Relaxed point defects in Bi2GeSe4 (R-3m)

Each is one defect in a periodic cell, named by the atoms that it adds and removes. Nearby atoms may have rearranged, and its site needn't be the most stable one. Unless it was free, the lattice is the bulk crystal's, which may come from another functional.

One Se vacancy (Bi14Ge7Se27, charge +2), relaxed in r2SCAN+rVV10:
48
Lattice="-10.2292 3.5435 0 -2.0458 10.6305 0 0 -4.7246 -13.0384" pbc="T T T"
Ge -2.115 -1.223 -13.034
Ge -6.131 -1.077 -13.036
Ge -2.043 5.902 -13.003
Se -8.157 0.018 -11.493
Se -4.087 -0.006 -11.456
Se -2.051 3.536 -11.486
Se -4.098 7.106 -11.478
Se -10.205 3.416 -11.335
Se -6.056 3.606 -11.336
Se -8.291 7.149 -11.308
Bi -10.229 1.317 -9.576
Bi -4.209 4.662 -9.594
Bi -10.118 8.219 -9.563
Bi -6.164 1.136 -9.429
Bi -2.083 1.228 -9.446
Bi -8.189 4.736 -9.387
Bi -6.092 8.273 -9.438
Se -1.994 -1.14 -7.874
Se -8.199 2.347 -7.852
Se -4.117 2.379 -7.874
Se -10.235 5.949 -7.867
Se -6.1 5.903 -7.86
Se -8.171 9.41 -7.859
Se -4.109 -0.011 -5.174
Se -10.238 3.546 -5.18
Se -6.147 3.522 -5.173
Se -2.053 3.56 -5.165
Se -8.203 7.077 -5.18
Se -4.089 7.059 -5.191
Se -10.259 10.596 -5.172
Bi -6.139 1.164 -3.572
Bi -2.046 1.182 -3.601
Bi -8.179 4.729 -3.618
Bi -4.095 4.72 -3.591
Bi -2.038 8.249 -3.611
Bi -6.138 8.269 -3.591
Bi -10.218 8.261 -3.548
Se -4.083 2.347 -1.565
Se -6.153 5.901 -1.55
Se -2.051 5.929 -1.56
Se -8.186 9.443 -1.561
Se -8.208 2.327 -1.547
Se -10.208 5.903 -1.54
Se -4.135 9.468 -1.548
Ge -8.236 7.002 -0.111
Ge -6.03 10.632 -0.132
Ge -10.302 10.748 -0.119
Ge -4.033 7.032 0.001

One Se vacancy (Bi14Ge7Se27, charge -2), loosely relaxed in r2SCAN+rVV10:
48
Lattice="-10.2292 3.5435 0 -2.0458 10.6305 0 0 -4.7246 -13.0384" pbc="T T T"
Ge -6.086 -1.266 -13.02
Ge -1.994 -1.21 -12.992
Ge -8.076 2.428 -13.018
Ge -4.04 2.355 -12.986
Ge -10.183 5.823 -12.995
Ge -6.161 5.98 -12.922
Se -6.185 3.54 -11.552
Se -4.085 -0.013 -11.517
Se -2.119 3.461 -11.548
Se -10.221 3.608 -11.51
Se -8.167 7.104 -11.506
Se -4.139 7.078 -11.538
Se -8.248 -0.023 -11.432
Bi -6.057 1.194 -9.498
Bi -3.847 4.693 -9.453
Bi -1.931 1.135 -9.413
Bi -8.144 4.816 -9.437
Bi -6.104 8.288 -9.397
Bi -9.998 0.977 -9.293
Bi -10.765 8.722 -9.217
Se -8.067 2.428 -7.887
Se -4.029 2.377 -7.904
Se -6.056 5.919 -7.862
Se -8.14 9.52 -7.917
Se -2.012 -1.223 -7.813
Se -10.232 5.924 -7.849
Se -4.13 -0.003 -5.187
Se -10.277 3.513 -5.181
Se -6.18 3.527 -5.162
Se -2.095 3.567 -5.205
Se -4.094 7.039 -5.197
Se -8.209 7.073 -5.182
Se -10.286 10.588 -5.201
Bi -6.162 1.171 -3.587
Bi -2.05 1.157 -3.604
Bi -4.077 4.724 -3.561
Bi -6.153 8.24 -3.61
Bi -10.241 8.261 -3.57
Bi -8.185 4.701 -3.514
Bi -2.054 8.259 -3.545
Se -6.209 5.915 -1.659
Se -4.078 9.458 -1.659
Se -8.212 2.375 -1.637
Se -4.175 2.356 -1.598
Se -10.299 5.87 -1.615
Se -2.074 5.88 -1.621
Se -8.245 9.388 -1.629
Ge -0.097 0.005 -0.103

One Se vacancy (Bi14Ge7Se27, charge -1, atomic moments summing to 0.7 μB), loosely relaxed in r2SCAN+rVV10:
48
Lattice="-10.2292 3.5435 0 -2.0458 10.6305 0 0 -4.7246 -13.0384" pbc="T T T"
Ge -2.013 -1.187 -13.021
Ge -8.083 2.433 -13.026
Ge -4.076 2.363 -13.004
Ge -10.207 5.816 -13.013
Ge -6.169 5.971 -12.941
Se -8.196 0.017 -11.495
Se -4.094 0.004 -11.495
Se -2.066 3.507 -11.488
Se -10.215 3.555 -11.458
Se -6.141 3.566 -11.48
Se -8.184 7.101 -11.468
Se -4.119 7.095 -11.504
Bi -1.998 1.149 -9.457
Bi -6.118 1.215 -9.5
Bi -8.176 4.766 -9.468
Bi -10.469 8.49 -9.475
Bi -10.11 0.937 -9.435
Bi -3.896 4.779 -9.433
Bi -6.134 8.276 -9.436
Se -1.99 -1.245 -7.889
Se -8.183 2.366 -7.919
Se -4.065 2.401 -7.913
Se -6.081 5.906 -7.887
Se -10.245 5.98 -7.912
Se -8.225 9.481 -7.927
Se -4.128 -0.009 -5.179
Se -10.26 3.522 -5.161
Se -6.182 3.537 -5.162
Se -2.081 3.564 -5.168
Se -4.088 7.047 -5.174
Se -8.206 7.072 -5.158
Se -10.279 10.596 -5.169
Bi -6.158 1.179 -3.579
Bi -2.043 1.158 -3.576
Bi -4.09 4.723 -3.556
Bi -6.139 8.249 -3.586
Bi -8.187 4.707 -3.519
Bi -10.23 8.259 -3.544
Bi -2.049 8.264 -3.521
Se -8.202 2.365 -1.585
Se -4.141 2.352 -1.559
Se -10.276 5.891 -1.581
Se -6.168 5.923 -1.596
Se -2.07 5.888 -1.578
Se -8.216 9.428 -1.582
Se -4.087 9.459 -1.597
Ge -0.044 0.017 -0.075
Ge -6.089 3.492 -0.009

One Bi vacancy (Bi13Ge7Se28, charge -3), relaxed in r2SCAN+rVV10:
48
Lattice="-10.2292 3.5435 0 -2.0458 10.6305 0 0 -4.7246 -13.0384" pbc="T T T"
Ge -2.055 -1.2 -13.005
Ge -4.12 2.353 -13.037
Ge -10.236 5.925 -12.989
Ge -6.148 5.903 -13.023
Ge -12.206 9.329 -12.96
Ge -6.06 -1.064 -12.938
Ge -8.313 2.381 -12.945
Se -8.162 0.015 -11.533
Se -4.096 0.023 -11.508
Se -10.223 3.521 -11.506
Se -6.122 3.543 -11.507
Se -2.011 3.575 -11.521
Se -8.184 7.078 -11.505
Se -4.083 7.109 -11.496
Bi -10.309 1.237 -9.433
Bi -6.059 1.233 -9.42
Bi -4.095 4.609 -9.425
Bi -8.297 4.79 -9.435
Bi -10.235 8.196 -9.438
Bi -6.024 8.336 -9.435
Se -10.267 5.914 -7.956
Se -2.015 -1.14 -7.946
Se -4.061 2.344 -7.947
Se -8.203 2.392 -7.886
Se -6.128 5.923 -7.918
Se -2.034 5.876 -7.888
Se -8.142 9.479 -7.888
Se -4.1 0 -5.179
Se -10.24 3.546 -5.166
Se -6.171 3.547 -5.153
Se -2.041 3.514 -5.173
Se -8.185 7.078 -5.162
Se -4.115 7.053 -5.167
Se -10.242 10.643 -5.176
Bi -6.138 1.171 -3.544
Bi -2.042 1.192 -3.541
Bi -8.186 4.72 -3.542
Bi -4.095 4.731 -3.537
Bi -10.228 8.253 -3.542
Bi -6.127 8.269 -3.549
Bi -2.037 8.262 -3.54
Se -8.215 2.336 -1.626
Se -4.083 2.341 -1.606
Se -6.091 5.895 -1.622
Se -2.047 5.91 -1.618
Se -10.257 5.958 -1.633
Se -4.11 9.429 -1.609
Se -8.181 9.47 -1.619

One Ge vacancy (Bi14Ge6Se28, charge -2), relaxed in r2SCAN+rVV10:
48
Lattice="-10.2292 3.5435 0 -2.0458 10.6305 0 0 -4.7246 -13.0384" pbc="T T T"
Ge -2.015 -1.261 -13.025
Ge -6.203 -1.176 -13.033
Se -8.141 0.024 -11.482
Se -4.079 -0.005 -11.464
Se -10.216 3.522 -11.479
Se -2.044 3.49 -11.472
Se -6.124 3.561 -11.479
Se -8.186 7.094 -11.475
Se -4.117 7.111 -11.477
Bi -6.173 1.148 -9.563
Bi -6.081 8.263 -9.557
Bi -10.243 1.184 -9.503
Bi -2.056 1.232 -9.546
Bi -8.178 4.73 -9.508
Bi -4.086 4.716 -9.526
Bi -10.219 8.294 -9.523
Se -2.015 -1.204 -7.901
Se -8.178 2.381 -7.908
Se -4.06 2.392 -7.911
Se -10.203 5.943 -7.915
Se -6.11 5.899 -7.909
Se -2.03 5.905 -7.903
Se -8.191 9.467 -7.918
Se -4.075 -0.024 -5.127
Se -10.238 3.541 -5.14
Se -6.157 3.547 -5.136
Se -2.064 3.503 -5.129
Se -8.207 7.054 -5.134
Se -4.089 7.064 -5.138
Se -10.252 10.65 -5.143
Bi -2.048 1.149 -3.518
Bi -6.187 1.181 -3.491
Bi -8.185 4.728 -3.518
Bi -4.091 4.714 -3.544
Bi -10.211 8.21 -3.503
Bi -6.095 8.297 -3.482
Bi -2.027 8.262 -3.541
Se -8.151 2.336 -1.57
Se -4.08 2.349 -1.571
Se -6.146 5.883 -1.566
Se -2.053 5.927 -1.568
Se -10.221 5.954 -1.578
Se -4.126 9.42 -1.568
Se -8.185 9.45 -1.584
Ge -8.223 7.04 -0.005
Ge -4.036 7.127 -0.005
Ge -6.077 10.625 -0.019
Ge -10.263 10.696 -0.019

One interstitial Se atom (Bi14Ge7Se29, charge -2), loosely relaxed in r2SCAN+rVV10:
50
Lattice="-10.2292 3.5435 0 -2.0458 10.6305 0 0 -4.7246 -13.0384" pbc="T T T"
Ge -8.208 2.422 -13.004
Ge -10.202 5.935 -12.999
Ge -2.045 5.887 -12.998
Se -4.27 -0.061 -11.609
Se -6.107 3.784 -11.611
Se -8.177 7.092 -11.594
Se -8.202 -0.008 -11.487
Se -1.856 3.404 -11.536
Se -10.16 3.506 -11.474
Se -4.056 7.128 -11.477
Bi -6.211 1.513 -9.673
Bi -2.223 0.953 -9.578
Bi -3.787 4.683 -9.628
Bi -10.227 1.202 -9.46
Bi -8.262 4.904 -9.331
Bi -6.207 8.117 -9.299
Bi -10.027 8.346 -9.321
Se -6.088 -0.543 -8.054
Se -4.046 2.39 -8.025
Se -10.679 5.564 -7.967
Se -5.656 5.562 -8.002
Se -8.189 2.462 -7.893
Se -2.098 -1.3 -7.805
Se -1.91 5.914 -7.849
Se -8.157 7.15 -7.689
Se -4.111 0.003 -5.151
Se -4.123 7.088 -5.17
Se -10.229 3.518 -5.126
Se -6.209 3.533 -5.141
Se -2.03 3.536 -5.139
Se -10.219 10.561 -5.128
Se -8.241 7.009 -4.761
Bi -6.145 1.177 -3.566
Bi -2.047 1.177 -3.558
Bi -4.115 4.73 -3.569
Bi -2.067 8.237 -3.547
Bi -8.203 4.615 -3.39
Bi -10.296 8.286 -3.398
Bi -6.084 8.293 -3.435
Se -4.088 2.431 -1.646
Se -6.108 5.926 -1.599
Se -2.149 5.889 -1.57
Se -8.122 9.437 -1.601
Se -4.046 9.45 -1.591
Se -10.3 12.864 -1.563
Se -10.274 5.876 -1.525
Ge -6.134 3.544 -0.013
Ge -2.12 3.54 -0.012
Ge -4.117 7.058 -0.036
Ge -6.171 10.674 -0.004

One interstitial Bi atom (Bi15Ge7Se28, charge +5), loosely relaxed in r2SCAN+rVV10:
50
Lattice="-10.2292 3.5435 0 -2.0458 10.6305 0 0 -4.7246 -13.0384" pbc="T T T"
Ge -10.201 5.764 -13.026
Se -8.116 7.07 -11.591
Se -8.172 0.003 -11.543
Se -4.095 -0.02 -11.453
Se -6.135 3.423 -11.469
Se -10.214 3.546 -11.532
Se -1.847 3.537 -11.472
Se -4.07 7.104 -11.506
Bi -5.908 8.157 -9.811
Bi -3.995 4.607 -9.697
Bi -8.198 4.667 -9.664
Bi -10.382 8.376 -9.654
Bi -2.15 1.061 -9.584
Bi -10.223 1.18 -9.471
Bi -6.195 1.333 -9.519
Se -4.064 2.365 -7.974
Se -5.953 5.675 -8.038
Se -2.102 5.869 -7.969
Se -2.076 -1.23 -7.946
Se -8.218 2.483 -7.936
Se -10.191 5.972 -7.941
Bi -7.986 7.499 -7.248
Se -8.898 10.078 -7.242
Se -10.217 10.622 -5.272
Se -4.032 -0.026 -5.198
Se -10.234 3.51 -5.193
Se -6.144 3.484 -5.215
Se -2.03 3.572 -5.201
Se -4.156 7.088 -5.223
Se -8.213 7.018 -4.716
Bi -4.134 4.741 -3.651
Bi -6.029 1.137 -3.646
Bi -2.004 1.235 -3.636
Bi -2.189 8.302 -3.608
Bi -8.151 4.42 -3.477
Bi -10.425 8.287 -3.395
Bi -6.01 8.346 -3.43
Se -8.169 2.298 -1.559
Se -4.121 2.339 -1.585
Se -10.247 5.942 -1.607
Se -6.089 5.915 -1.561
Se -8.156 9.429 -1.584
Se -3.946 9.372 -1.633
Se -2.113 5.883 -1.55
Ge -9.99 3.507 -0.065
Ge -2.026 3.52 -0.088
Ge -4.176 7.015 -0.122
Ge -8.203 7.101 -0.074
Ge -6.269 10.736 -0.132
Ge -6.121 3.509 -0.022

One interstitial Bi atom (Bi15Ge7Se28, charge +3), loosely relaxed in r2SCAN+rVV10:
50
Lattice="-10.2292 3.5435 0 -2.0458 10.6305 0 0 -4.7246 -13.0384" pbc="T T T"
Ge -6.11 -1.237 -13.031
Ge -8.207 2.379 -13
Ge -10.366 5.798 -13.036
Se -8.158 -0.005 -11.488
Se -4.091 0.018 -11.534
Se -10.26 3.539 -11.496
Se -2.032 3.544 -11.465
Se -6.123 3.59 -11.479
Se -8.194 7.084 -11.52
Se -4.052 7.087 -11.523
Bi -6.136 8.293 -9.933
Bi -6.113 1.317 -9.551
Bi -10.148 1.094 -9.498
Bi -2.08 1.26 -9.516
Bi -8.305 4.686 -9.514
Bi -4.032 4.733 -9.522
Bi -10.26 8.224 -9.51
Se -1.965 -1.159 -8.011
Se -6.165 5.84 -8.027
Se -8.2 9.539 -8.034
Se -8.166 2.371 -7.9
Se -4.082 2.404 -7.891
Se -10.248 5.911 -7.878
Se -2.01 5.892 -7.872
Bi -6.137 8.271 -6.523
Se -10.211 3.542 -5.169
Se -6.147 3.506 -5.154
Se -10.264 10.647 -5.173
Se -2.061 3.539 -5.146
Se -4.067 0.071 -5.018
Se -4.075 7.003 -5.011
Se -8.263 7.067 -5.032
Bi -6.198 1.177 -3.522
Bi -1.925 1.224 -3.533
Bi -8.152 4.646 -3.528
Bi -4.115 4.592 -3.494
Bi -2.014 8.318 -3.535
Bi -10.309 8.36 -3.546
Bi -6.138 8.251 -3.111
Se -4.106 2.319 -1.565
Se -8.197 2.365 -1.577
Se -2.07 5.915 -1.556
Se -10.198 5.914 -1.548
Se -6.138 5.893 -1.512
Se -8.221 9.453 -1.521
Se -4.079 9.456 -1.525
Ge -2.021 3.531 -0.045
Ge -10.092 3.656 -0.007
Ge -4.118 7.148 -0.015
Ge -6.136 10.63 -0.001

One interstitial Ge atom (Bi14Ge8Se28, charge +4), relaxed in r2SCAN+rVV10:
50
Lattice="-10.2292 3.5435 0 -2.0458 10.6305 0 0 -4.7246 -13.0384" pbc="T T T"
Ge -10.111 5.768 -13.033
Se -8.177 0.002 -11.485
Se -10.223 3.547 -11.477
Se -8.186 7.087 -11.496
Se -4.09 7.077 -11.473
Se -4.066 0.006 -11.435
Se -6.125 3.516 -11.416
Se -2.05 3.578 -11.39
Bi -6.039 8.282 -9.656
Bi -10.288 8.375 -9.65
Bi -2.181 1.077 -9.616
Bi -6.162 1.366 -9.616
Bi -8.233 4.645 -9.639
Bi -3.927 4.664 -9.607
Bi -10.233 1.18 -9.426
Se -2.061 -1.178 -7.907
Se -8.172 2.397 -7.913
Se -4.083 2.356 -7.949
Se -2.012 5.903 -7.894
Se -6.231 5.946 -7.838
Se -10.142 5.978 -7.85
Se -8.124 9.365 -7.826
Ge -8.175 7.106 -7.104
Se -4.052 -0.015 -5.171
Se -10.214 3.524 -5.161
Se -6.173 3.476 -5.175
Se -2.084 3.57 -5.186
Se -4.112 7.102 -5.186
Se -10.262 10.606 -5.174
Se -8.207 7.079 -4.783
Bi -6.106 1.112 -3.62
Bi -2.021 1.227 -3.619
Bi -4.142 4.733 -3.619
Bi -2.052 8.258 -3.597
Bi -8.167 4.476 -3.455
Bi -10.434 8.382 -3.466
Bi -5.938 8.364 -3.452
Se -8.184 2.331 -1.528
Se -4.102 2.357 -1.549
Se -10.227 5.901 -1.547
Se -6.124 5.922 -1.528
Se -2.111 5.887 -1.537
Se -8.206 9.432 -1.537
Se -4.078 9.466 -1.531
Ge -2.044 3.482 -0.069
Ge -8.215 7.082 -0.097
Ge -4.155 7.121 -0.111
Ge -6.185 3.509 -0.048
Ge -10.149 3.625 -0.031
Ge -6.147 10.773 -0.048

One interstitial Ge atom (Bi14Ge8Se28, charge +2), relaxed in r2SCAN+rVV10:
50
Lattice="-10.2292 3.5435 0 -2.0458 10.6305 0 0 -4.7246 -13.0384" pbc="T T T"
Ge -8.199 2.37 -13.012
Se -8.167 0.001 -11.474
Se -4.085 0.023 -11.524
Se -10.247 3.549 -11.479
Se -6.124 3.572 -11.469
Se -8.209 7.069 -11.509
Se -4.052 7.087 -11.515
Se -2.034 3.555 -11.447
Bi -6.145 8.284 -9.817
Bi -10.178 1.128 -9.487
Bi -2.065 1.237 -9.496
Bi -6.128 1.267 -9.526
Bi -8.266 4.696 -9.502
Bi -4.057 4.739 -9.496
Bi -10.245 8.248 -9.493
Se -2.043 -1.195 -7.979
Se -6.165 5.929 -7.989
Se -8.132 9.486 -7.986
Se -8.166 2.366 -7.885
Se -4.085 2.397 -7.888
Se -10.238 5.914 -7.876
Se -2.015 5.903 -7.867
Ge -6.133 8.268 -6.519
Se -10.22 3.542 -5.168
Se -6.143 3.513 -5.157
Se -2.063 3.544 -5.16
Se -10.261 10.637 -5.176
Se -4.065 -0.022 -5.054
Se -8.184 7.108 -5.065
Se -4.144 7.054 -5.058
Bi -8.164 4.674 -3.55
Bi -10.282 8.325 -3.557
Bi -2.028 8.295 -3.55
Bi -6.173 1.171 -3.547
Bi -1.963 1.215 -3.544
Bi -4.101 4.64 -3.518
Bi -6.129 8.257 -3.225
Se -4.103 2.338 -1.576
Se -8.193 2.356 -1.601
Se -10.211 5.905 -1.567
Se -2.063 5.909 -1.573
Se -6.142 5.886 -1.521
Se -8.222 9.454 -1.531
Se -4.066 9.471 -1.536
Ge -6.118 3.518 0.001
Ge -2.029 3.539 -0.033
Ge -10.156 3.605 -0.007
Ge -4.111 7.118 -0.008
Ge -10.304 10.573 0
Ge -6.136 10.631 0

One interstitial Ge atom (Bi14Ge8Se28, charge +3, atomic moments summing to 0.7 μB), relaxed in r2SCAN+rVV10:
50
Lattice="-10.2292 3.5435 0 -2.0458 10.6305 0 0 -4.7246 -13.0384" pbc="T T T"
Ge -8.203 2.365 -12.994
Se -8.174 -0.002 -11.479
Se -4.092 0.036 -11.531
Se -10.24 3.551 -11.482
Se -6.124 3.567 -11.46
Se -8.208 7.079 -11.525
Se -4.049 7.077 -11.514
Se -2.031 3.542 -11.439
Bi -6.147 8.292 -9.851
Bi -10.174 1.121 -9.499
Bi -2.089 1.23 -9.48
Bi -6.11 1.29 -9.519
Bi -8.28 4.716 -9.505
Bi -4.042 4.758 -9.496
Bi -10.249 8.22 -9.48
Se -2.084 -1.237 -7.964
Se -6.155 5.982 -7.986
Se -8.085 9.454 -7.974
Se -8.171 2.382 -7.9
Se -4.086 2.411 -7.876
Se -10.25 5.903 -7.864
Se -2.006 5.912 -7.865
Ge -6.135 8.269 -6.521
Se -6.143 3.499 -5.167
Se -10.208 3.552 -5.183
Se -10.269 10.629 -5.18
Se -4.074 -0.072 -5.059
Se -2.057 3.528 -5.144
Se -8.143 7.147 -5.082
Se -4.189 7.085 -5.071
Bi -8.142 4.682 -3.565
Bi -2.026 8.322 -3.565
Bi -6.187 1.151 -3.547
Bi -1.949 1.193 -3.539
Bi -4.119 4.618 -3.524
Bi -10.282 8.333 -3.546
Bi -6.128 8.249 -3.194
Se -4.103 2.343 -1.584
Se -8.198 2.369 -1.607
Se -10.218 5.904 -1.563
Se -2.055 5.912 -1.566
Se -6.136 5.874 -1.514
Se -8.224 9.463 -1.531
Se -4.066 9.461 -1.518
Ge -2.025 3.545 -0.05
Ge -6.114 3.511 -0.006
Ge -10.152 3.63 -0.008
Ge -4.115 7.124 -0.001
Ge -10.307 10.548 0.001
Ge -6.136 10.631 0

Se in place of one Bi atom (Bi13Ge7Se29, charge +1), loosely relaxed in r2SCAN+rVV10:
49
Lattice="-10.2292 3.5435 0 -2.0458 10.6305 0 0 -4.7246 -13.0384" pbc="T T T"
Ge -2.042 -1.157 -13.019
Ge -4.083 2.361 -13.018
Ge -10.245 5.908 -13.031
Ge -6.138 5.906 -13.027
Se -4.082 7.072 -11.453
Se -8.177 0.006 -11.425
Se -4.046 0.025 -11.419
Se -6.147 3.55 -11.445
Se -2.054 3.479 -11.411
Se -10.272 3.581 -11.411
Se -8.167 7.106 -11.446
Bi -6.133 1.136 -9.521
Bi -10.205 1.24 -9.51
Se -2.062 1.211 -9.476
Bi -8.182 4.708 -9.512
Bi -4.071 4.769 -9.518
Bi -10.29 8.277 -9.511
Bi -6.181 8.286 -9.508
Se -2.034 -0.896 -8.015
Se -3.841 2.238 -8.015
Se -10.425 5.797 -7.987
Se -8.136 2.371 -7.888
Se -6.123 5.918 -7.884
Se -2.053 5.952 -7.888
Se -8.202 9.424 -7.881
Se -6.12 3.515 -5.176
Se -8.224 7.058 -5.176
Se -4.101 7.11 -5.166
Se -4.106 -0.016 -5.144
Se -10.241 3.529 -5.143
Se -2.066 3.537 -5.145
Se -10.242 10.614 -5.15
Bi -6.133 1.176 -3.555
Bi -8.173 4.713 -3.56
Bi -4.081 4.721 -3.56
Bi -10.225 8.266 -3.557
Bi -6.147 8.26 -3.562
Bi -2.042 1.171 -3.545
Bi -2.042 8.264 -3.547
Se -4.101 2.378 -1.551
Se -4.097 9.445 -1.553
Se -8.176 2.366 -1.541
Se -10.233 5.874 -1.539
Se -6.162 5.91 -1.537
Se -2.053 5.903 -1.546
Se -8.198 9.437 -1.547
Ge -0.024 0.005 -0.013
Ge -6.115 3.544 -0.01
Ge -8.179 7.119 0

Bi in place of one Se atom (Bi15Ge7Se27, charge -1), relaxed in r2SCAN+rVV10:
49
Lattice="-10.2292 3.5435 0 -2.0458 10.6305 0 0 -4.7246 -13.0384" pbc="T T T"
Ge -8.158 2.369 -13.021
Ge -10.249 5.872 -13.025
Ge -6.167 5.922 -13.016
Se -8.133 7.066 -11.556
Se -8.189 -0.016 -11.501
Se -4.086 0.013 -11.504
Se -6.166 3.513 -11.546
Se -2.032 3.55 -11.505
Se -10.243 3.608 -11.541
Se -4.081 7.091 -11.51
Bi -6.152 1.193 -9.527
Bi -2.055 1.189 -9.526
Bi -8.192 4.732 -9.519
Bi -6.158 8.277 -9.526
Bi -10.249 1.144 -9.413
Bi -4.061 4.758 -9.423
Bi -10.273 8.281 -9.408
Se -2.069 -1.15 -7.91
Se -8.152 2.404 -7.91
Se -4.098 2.351 -7.915
Se -10.204 5.868 -7.89
Se -6.163 5.928 -7.909
Se -8.135 9.479 -7.91
Bi -2.036 5.911 -7.422
Se -4.107 -0.011 -5.159
Se -10.252 3.516 -5.171
Se -6.149 3.537 -5.169
Se -2.065 3.518 -5.168
Se -8.203 7.088 -5.166
Se -10.23 10.625 -5.165
Se -4.13 7.096 -5.149
Bi -8.184 4.711 -3.562
Bi -6.114 1.187 -3.548
Bi -2.039 1.15 -3.542
Bi -4.094 4.718 -3.546
Bi -10.216 8.25 -3.543
Bi -6.167 8.278 -3.528
Bi -2.052 8.275 -3.531
Se -8.187 2.39 -1.613
Se -4.097 2.367 -1.604
Se -10.254 5.892 -1.613
Se -6.155 5.897 -1.602
Se -2.061 5.898 -1.603
Se -8.19 9.449 -1.605
Se -4.08 9.434 -1.619
Ge -10.218 3.544 -0.004
Ge -6.168 3.526 -0.008
Ge -2.031 3.533 -0.004
Ge -4.098 7.106 -0.01

Ge in place of one Se atom (Bi14Ge8Se27, charge -2), relaxed in r2SCAN+rVV10:
49
Lattice="-10.2292 3.5435 0 -2.0458 10.6305 0 0 -4.7246 -13.0384" pbc="T T T"
Ge -6.191 -1.204 -13.034
Ge -8.141 2.375 -12.996
Ge -10.245 5.844 -13.009
Ge -6.177 5.937 -12.996
Se -8.152 7.067 -11.551
Se -8.172 -0.009 -11.505
Se -4.085 0.01 -11.506
Se -6.152 3.533 -11.538
Se -2.032 3.539 -11.511
Se -10.228 3.588 -11.539
Se -4.096 7.097 -11.516
Bi -6.137 1.215 -9.523
Bi -2.042 1.164 -9.521
Bi -8.194 4.73 -9.504
Bi -6.182 8.28 -9.515
Bi -10.248 1.016 -9.293
Bi -3.949 4.813 -9.305
Bi -10.383 8.345 -9.291
Se -2.086 -1.169 -7.898
Se -4.063 2.346 -7.899
Se -8.133 2.394 -7.896
Se -10.217 5.864 -7.874
Se -6.161 5.941 -7.895
Se -8.149 9.506 -7.9
Ge -2.031 5.911 -7.478
Se -4.111 -0.012 -5.168
Se -10.247 3.515 -5.179
Se -6.148 3.538 -5.175
Se -2.064 3.553 -5.223
Se -8.201 7.09 -5.173
Se -4.111 7.084 -5.201
Se -10.268 10.605 -5.23
Bi -6.148 1.16 -3.575
Bi -2.046 1.188 -3.57
Bi -4.081 4.725 -3.571
Bi -10.225 8.268 -3.574
Bi -2.059 8.26 -3.562
Bi -8.183 4.71 -3.549
Bi -6.144 8.264 -3.548
Se -8.193 2.392 -1.628
Se -4.099 2.361 -1.636
Se -10.257 5.892 -1.627
Se -6.148 5.894 -1.62
Se -2.063 5.9 -1.619
Se -8.19 9.448 -1.635
Se -4.067 9.441 -1.635
Ge -10.225 3.543 -0.009
Ge -2.033 3.513 -0.001
Ge -4.083 7.137 0

Ge in place of one Se atom (Bi14Ge8Se27, charge -1, atomic moments summing to 0.7 μB), relaxed in r2SCAN+rVV10:
49
Lattice="-10.2292 3.5435 0 -2.0458 10.6305 0 0 -4.7246 -13.0384" pbc="T T T"
Ge -8.133 2.36 -13
Ge -10.262 5.835 -13.004
Ge -6.167 5.946 -13.002
Se -8.187 0 -11.496
Se -4.084 0.018 -11.495
Se -6.144 3.53 -11.521
Se -2.028 3.534 -11.508
Se -10.24 3.577 -11.52
Se -8.167 7.085 -11.525
Se -4.1 7.1 -11.509
Bi -6.152 1.2 -9.544
Bi -2.062 1.185 -9.538
Bi -8.187 4.729 -9.529
Bi -6.163 8.268 -9.541
Bi -10.261 1.086 -9.272
Bi -3.992 4.789 -9.268
Bi -10.319 8.3 -9.227
Se -2.083 -1.145 -7.889
Se -4.103 2.344 -7.887
Se -8.156 2.407 -7.899
Se -10.204 5.855 -7.866
Se -6.166 5.926 -7.887
Se -8.133 9.483 -7.886
Ge -2.025 5.937 -7.525
Se -4.111 -0.016 -5.176
Se -10.239 3.528 -5.18
Se -6.15 3.538 -5.177
Se -2.062 3.569 -5.228
Se -8.194 7.089 -5.18
Se -4.073 7.061 -5.231
Se -10.282 10.589 -5.235
Bi -6.141 1.167 -3.579
Bi -2.04 1.173 -3.575
Bi -8.172 4.714 -3.55
Bi -4.078 4.72 -3.58
Bi -10.223 8.265 -3.569
Bi -6.152 8.257 -3.568
Bi -2.052 8.263 -3.579
Se -8.185 2.392 -1.622
Se -4.115 2.358 -1.636
Se -10.259 5.891 -1.618
Se -6.148 5.906 -1.613
Se -2.062 5.897 -1.617
Se -8.181 9.442 -1.646
Se -4.072 9.456 -1.629
Ge -10.224 3.543 -0.024
Ge -6.211 3.54 -0.003
Ge -2.033 3.492 -0.008
Ge -4.065 7.145 -0.005

Ge in place of one Bi atom (Bi13Ge8Se28, charge +1), loosely relaxed in r2SCAN+rVV10:
49
Lattice="-10.2292 3.5435 0 -2.0458 10.6305 0 0 -4.7246 -13.0384" pbc="T T T"
Ge -2.047 -1.198 -13.03
Ge -6.072 -1.14 -13
Ge -8.214 2.402 -12.997
Ge -6.131 5.905 -13.012
Ge -2.06 5.882 -13.025
Se -6.161 3.553 -11.457
Se -4.076 7.075 -11.466
Se -8.168 0.009 -11.445
Se -4.028 0.025 -11.438
Se -2.049 3.505 -11.445
Se -10.269 3.582 -11.442
Se -8.159 7.121 -11.446
Bi -10.223 1.238 -9.486
Bi -6.119 1.151 -9.5
Ge -2.024 1.189 -9.532
Bi -8.196 4.717 -9.481
Bi -4.08 4.74 -9.499
Bi -10.283 8.274 -9.522
Bi -6.168 8.28 -9.489
Se -2.031 -0.859 -8.076
Se -3.814 2.233 -8.107
Se -10.466 5.788 -8.069
Se -8.142 2.372 -7.867
Se -6.139 5.916 -7.862
Se -2.066 5.953 -7.889
Se -8.207 9.421 -7.886
Se -2.064 3.541 -5.155
Se -8.203 7.07 -5.151
Se -4.114 -0.006 -5.135
Se -10.234 3.544 -5.147
Se -6.139 3.486 -5.148
Se -4.105 7.08 -5.149
Se -10.232 10.617 -5.138
Bi -2.042 1.191 -3.555
Bi -8.178 4.726 -3.555
Bi -4.09 4.714 -3.556
Bi -6.127 8.272 -3.556
Bi -6.146 1.162 -3.516
Bi -10.226 8.256 -3.537
Bi -2.035 8.265 -3.535
Se -10.245 5.903 -1.562
Se -8.182 2.363 -1.536
Se -4.115 2.363 -1.539
Se -6.148 5.898 -1.516
Se -2.044 5.919 -1.55
Se -8.217 9.408 -1.525
Se -4.091 9.428 -1.545
Ge -4.097 7.088 0.001
Ge -10.25 10.654 -0.004
